Relaxed structures: monolayer ZrSe2 on Cr(110)

The learned potential PET-MAD placed the sheet on the contact. DFT then relaxed the sheet and the contact's outer planes.

The sheet on a slab of the contact (Cr65Se12Zr6), relaxed in r2SCAN+rVV10:
83
Lattice="-7.5846 0 0 1.8962 -9.8527 0 0 0 27.4399" pbc="T T F"
Cr -2.917 -9.095 7.026
Cr -0.146 -8.337 7.026
Cr -4.959 -7.579 7.026
Cr -2.188 -6.821 7.026
Cr 0.583 -6.063 7.026
Cr -4.23 -5.305 7.026
Cr -1.459 -4.547 7.026
Cr -6.272 -3.789 7.026
Cr -3.501 -3.032 7.026
Cr -0.729 -2.274 7.026
Cr -5.543 -1.516 7.026
Cr -2.771 -0.758 7.026
Cr 0 0 7.026
Cr -4.303 -9.474 8.915
Cr -1.531 -8.716 8.915
Cr 1.24 -7.958 8.915
Cr -3.574 -7.2 8.915
Cr -0.802 -6.442 8.915
Cr -5.615 -5.684 8.915
Cr -2.844 -4.926 8.915
Cr -0.073 -4.168 8.915
Cr -4.886 -3.411 8.915
Cr -2.115 -2.653 8.915
Cr -6.928 -1.895 8.915
Cr -4.157 -1.137 8.915
Cr -1.386 -0.379 8.915
Cr -2.917 -9.095 10.914
Cr -0.146 -8.337 10.914
Cr -4.959 -7.579 10.914
Cr -2.188 -6.821 10.914
Cr 0.583 -6.063 10.914
Cr -4.23 -5.305 10.914
Cr -1.459 -4.547 10.914
Cr -6.272 -3.789 10.914
Cr -3.501 -3.032 10.914
Cr -0.729 -2.274 10.914
Cr -5.543 -1.516 10.914
Cr -2.771 -0.758 10.914
Cr 0 0 10.914
Cr -4.303 -9.474 12.898
Cr -1.531 -8.716 12.898
Cr 1.24 -7.958 12.898
Cr -3.574 -7.2 12.898
Cr -0.802 -6.442 12.898
Cr -5.615 -5.684 12.898
Cr -2.844 -4.926 12.898
Cr -0.073 -4.168 12.898
Cr -4.886 -3.411 12.898
Cr -2.115 -2.653 12.898
Cr -6.928 -1.895 12.898
Cr -4.157 -1.137 12.898
Cr -1.386 -0.379 12.898
Cr -2.144 -6.846 14.742
Cr 0.612 -6.124 14.715
Cr -2.787 -0.739 14.746
Cr 1.858 -9.813 14.793
Cr -4.918 -7.634 14.844
Cr -1.46 -4.471 14.804
Cr -0.728 -2.333 14.848
Cr -5.606 -1.571 14.838
Cr -2.927 -9.078 14.894
Cr -0.154 -8.343 14.856
Cr -6.287 -3.783 14.873
Cr -3.567 -3.027 14.902
Cr -4.178 -5.223 15.044
Se -4.083 -1.126 16.725
Se -6.012 -5.43 16.793
Se -2.132 -5.589 16.851
Se -0.195 -1.203 16.922
Se -4.097 -8.318 17.157
Se -0.248 -8.312 17.302
Zr -2.192 -2.978 17.446
Zr -5.843 -2.922 17.617
Zr -4.12 -6.078 18.631
Zr -0.29 -6.131 18.825
Zr -2.209 -9.261 18.962
Zr 1.574 -9.348 19.007
Se -3.971 -3.652 19.427
Se -0.286 -3.631 19.355
Se -5.938 -0.87 20.037
Se -2.237 -0.755 20.152
Se -5.925 -7.062 20.367
Se -2.23 -7.037 20.371

The sheet on a slab of the contact (Cr78Se12Zr6), relaxed in r2SCAN+rVV10:
96
Lattice="-7.5846 0 0 1.8962 -9.8527 0 0 0 29.4347" pbc="T T F"
Cr -4.303 -9.474 7.022
Cr -1.531 -8.716 7.022
Cr 1.24 -7.958 7.022
Cr -3.574 -7.2 7.022
Cr -0.802 -6.442 7.022
Cr -5.615 -5.684 7.022
Cr -2.844 -4.926 7.022
Cr -0.073 -4.168 7.022
Cr -4.886 -3.411 7.022
Cr -2.115 -2.653 7.022
Cr -6.928 -1.895 7.022
Cr -4.157 -1.137 7.022
Cr -1.386 -0.379 7.022
Cr -2.917 -9.095 8.918
Cr -0.146 -8.337 8.918
Cr -4.959 -7.579 8.918
Cr -2.188 -6.821 8.918
Cr 0.583 -6.063 8.918
Cr -4.23 -5.305 8.918
Cr -1.459 -4.547 8.918
Cr -6.272 -3.789 8.918
Cr -3.501 -3.032 8.918
Cr -0.729 -2.274 8.918
Cr -5.543 -1.516 8.918
Cr -2.771 -0.758 8.918
Cr 0 0 8.918
Cr -4.303 -9.474 10.915
Cr -1.531 -8.716 10.915
Cr 1.24 -7.958 10.915
Cr -3.574 -7.2 10.915
Cr -0.802 -6.442 10.915
Cr -5.615 -5.684 10.915
Cr -2.844 -4.926 10.915
Cr -0.073 -4.168 10.915
Cr -4.886 -3.411 10.915
Cr -2.115 -2.653 10.915
Cr -6.928 -1.895 10.915
Cr -4.157 -1.137 10.915
Cr -1.386 -0.379 10.915
Cr -2.917 -9.095 12.901
Cr -0.146 -8.337 12.901
Cr -4.959 -7.579 12.901
Cr -2.188 -6.821 12.901
Cr 0.583 -6.063 12.901
Cr -4.23 -5.305 12.901
Cr -1.459 -4.547 12.901
Cr -6.272 -3.789 12.901
Cr -3.501 -3.032 12.901
Cr -0.729 -2.274 12.901
Cr -5.543 -1.516 12.901
Cr -2.771 -0.758 12.901
Cr 0 0 12.901
Cr -4.303 -9.474 14.886
Cr -1.531 -8.716 14.886
Cr 1.24 -7.958 14.886
Cr -3.574 -7.2 14.886
Cr -0.802 -6.442 14.886
Cr -5.615 -5.684 14.886
Cr -2.844 -4.926 14.886
Cr -0.073 -4.168 14.886
Cr -4.886 -3.411 14.886
Cr -2.115 -2.653 14.886
Cr -6.928 -1.895 14.886
Cr -4.157 -1.137 14.886
Cr -1.386 -0.379 14.886
Cr -4.972 -7.56 16.742
Cr -6.231 -3.816 16.736
Cr -3.47 -3.096 16.71
Cr -2.917 -9.156 16.845
Cr -0.212 -8.392 16.835
Cr -2.223 -6.78 16.787
Cr -1.415 -4.607 16.841
Cr -5.544 -1.436 16.801
Cr 1.829 -9.847 16.894
Cr 0.577 -6.044 16.894
Cr -4.235 -5.309 16.852
Cr -2.786 -0.751 16.868
Cr -0.68 -2.191 17.036
Se 1.318 -7.945 18.723
Se -6.211 -2.564 18.845
Se -2.512 -2.398 18.788
Se -2.385 -8.019 18.919
Se -0.599 -5.284 19.156
Se -4.332 -5.278 19.302
Zr -4.376 -9.803 19.431
Zr -0.447 -9.742 19.609
Zr -0.62 -3.038 20.623
Zr -4.371 -3.091 20.822
Zr -2.512 -6.308 21.009
Zr -6.295 -6.222 20.963
Se -4.372 -0.59 21.348
Se -0.467 -0.612 21.416
Se -0.543 -7.683 22.035
Se -4.426 -7.561 22.16
Se -6.314 -3.996 22.366
Se -2.422 -4.021 22.365
